Relaxed structures: Zn0.4375Cd0.5625Se/CdS on Zn0.4375Cd0.5625Se(001)

Each layer is strained to the substrate's lattice, and an alloy is one quasirandom cell.

Bulk CdS, strained in its (001) plane (CdS), relaxed in r2SCAN+rVV10:
{"group": "I-4m2", "cell": {"a": 4.18, "c": 5.787}, "sites": [["Cd", "2d", 0, 0.5, 0.75], ["S", "2b", 0, 0, 0.5]]}

A superlattice of the two layers (38 Cd, 24 S, 24 Se and 10 Zn atoms), relaxed in r2SCAN:
96
Lattice="8.3594 0 0 0 8.3594 0 0 0 35.0643" pbc="T T T"
Zn 0.031 0.029 0.668
Cd 4.151 0.016 0.675
Zn 0.026 4.146 0.693
Cd 4.148 4.158 0.73
Se 6.383 0 2.056
Se 6.394 4.181 2.111
Se 1.978 0.096 2.155
Se 1.958 4.075 2.209
Zn 2.019 2.061 3.626
Cd 6.32 2.067 3.673
Cd 2.028 6.286 3.658
Cd 6.341 6.294 3.671
Se 4.044 2.083 5.02
Se 0.126 1.974 5.186
Se 4.181 6.267 5.17
Se 0.009 6.394 5.339
Cd 4.133 0.046 6.708
Zn 0.05 0.054 6.722
Cd 0.038 4.137 6.682
Cd 4.118 4.126 6.698
Se 6.388 0.127 8.108
Se 1.972 0.003 8.246
Se 6.273 4.067 8.213
Se 2.063 4.182 8.347
Zn 2.031 2.067 9.615
Zn 6.345 2.067 9.604
Zn 2.021 6.297 9.627
Cd 6.352 6.306 9.613
Se 4.187 2.055 10.81
Se 4.07 6.293 10.941
Se 0.009 2.084 11.048
Se 0.127 6.277 11.186
Cd 4.133 4.127 12.423
Zn 0.05 0.049 12.47
Cd 4.134 0.045 12.486
Zn 0.05 4.133 12.46
Se 6.385 0.009 13.843
Se 6.372 4.171 13.815
Se 1.977 0.126 13.994
Se 1.99 4.045 13.968
Cd 6.301 2.099 15.438
Cd 2.051 6.257 15.411
Cd 6.315 6.261 15.407
Zn 2.049 2.09 15.463
Se 0.1 2.097 16.946
Se 4.073 2.092 16.859
Se 4.186 6.267 16.948
Se 8.358 6.267 17.045
Cd 4.16 0.026 18.509
Cd 4.16 4.152 18.514
Cd 0.012 0.033 18.581
Cd 0.013 4.152 18.585
S 2.107 0.008 20.012
S 6.246 0.021 19.973
S 2.108 4.173 20.016
S 6.246 4.158 19.976
Cd 2.095 6.271 21.445
Cd 6.259 6.27 21.405
Cd 2.095 2.09 21.464
Cd 6.258 2.09 21.452
S 4.181 2.09 22.904
S 8.352 2.09 22.888
S 4.188 6.269 22.88
S 8.345 6.269 22.865
Cd 4.179 4.186 24.334
Cd 8.354 4.186 24.328
Cd 4.179 8.353 24.331
Cd 8.354 8.353 24.326
S 6.266 -0.001 25.773
S 2.088 4.181 25.773
S 6.267 4.18 25.776
S 2.088 8.359 25.771
Cd 2.099 2.089 27.221
Cd 6.258 2.088 27.219
Cd 2.098 6.271 27.219
Cd 6.258 6.271 27.218
S 8.356 2.087 28.648
S 8.356 6.273 28.64
S 4.181 2.087 28.687
S 4.18 6.272 28.679
Cd 4.188 4.184 30.133
Cd 8.352 4.184 30.076
Cd 4.188 8.355 30.141
Cd 8.353 8.355 30.087
S 2.065 4.188 31.533
S 2.066 8.35 31.546
S 6.298 4.196 31.561
S 6.296 8.341 31.573
Cd 2.034 2.095 32.964
Cd 6.332 2.094 32.985
Cd 2.032 6.263 32.997
Cd 6.343 6.263 33.05
S 4.175 2.104 34.313
S 4.166 6.252 34.362
S 0.013 2.095 34.521
S 0.035 6.262 34.58
